Relaxed structures: Bi2Te3 on Bi2Se3

In the stack, the two sheets are strained by up to about 3% to share a cell.

The stack (Bi28Se21Te21), relaxed in r2SCAN+rVV10:
70
Lattice="11.2511 0 0 -5.6255 9.7437 0 0 0 31.9675" pbc="T T F"
Se 11.249 -0.001 7.114
Se 7.232 1.393 7.112
Se 3.215 2.782 7.112
Se -0.808 4.176 7.11
Se 6.431 5.565 7.113
Se 2.413 6.957 7.11
Se -1.605 8.358 7.112
Bi 4.823 0.921 8.6
Bi 0.805 2.324 8.61
Bi 8.041 3.718 8.601
Bi 4.008 5.107 8.606
Bi 0.001 6.493 8.615
Bi -4.019 7.887 8.609
Bi 3.216 9.279 8.607
Se 2.408 0.465 10.507
Se 9.64 1.856 10.506
Se 5.625 3.246 10.519
Se 1.603 4.634 10.488
Se -2.412 6.04 10.497
Se 4.825 7.421 10.504
Se 0.814 8.817 10.498
Bi -0.004 0.007 12.359
Bi 7.226 1.399 12.403
Bi 3.225 2.789 12.399
Bi -0.808 4.181 12.405
Bi 6.428 5.55 12.388
Bi 2.403 6.955 12.4
Bi -1.593 8.351 12.387
Se -3.991 7.903 13.847
Se 4.812 0.951 13.913
Se 0.769 2.33 13.886
Se 8.044 3.705 13.922
Se 4.036 5.096 13.913
Se 0.005 6.5 13.932
Se 3.202 9.241 13.884
Te 9.16 0.667 17.313
Te 1.953 2.014 17.314
Te 5.929 3.415 17.268
Te -1.298 4.801 17.277
Te 2.71 6.221 17.285
Te -0.495 8.971 17.284
Te 6.713 7.58 17.35
Bi 0.307 0.178 19.106
Bi 4.341 1.562 19.068
Bi 8.341 2.964 19.064
Bi 1.112 4.353 19.064
Bi 5.121 5.722 19.082
Bi -2.087 7.123 19.08
Bi 1.913 8.52 19.07
Te 6.746 1.099 21.206
Te -0.495 2.497 21.188
Te 3.518 3.873 21.197
Te 7.537 5.279 21.197
Te 0.314 6.665 21.18
Te 4.327 8.057 21.186
Te -2.901 9.446 21.189
Bi 9.147 0.635 23.305
Bi 1.918 2.026 23.307
Bi 5.936 3.416 23.301
Bi -1.301 4.808 23.311
Bi 2.724 6.199 23.312
Bi 6.74 7.593 23.307
Bi -0.493 8.992 23.308
Te 0.311 0.17 25.079
Te 4.329 1.559 25.081
Te 8.348 2.956 25.08
Te 1.114 4.346 25.079
Te 5.128 5.739 25.079
Te -2.101 7.128 25.079
Te 1.918 8.522 25.079
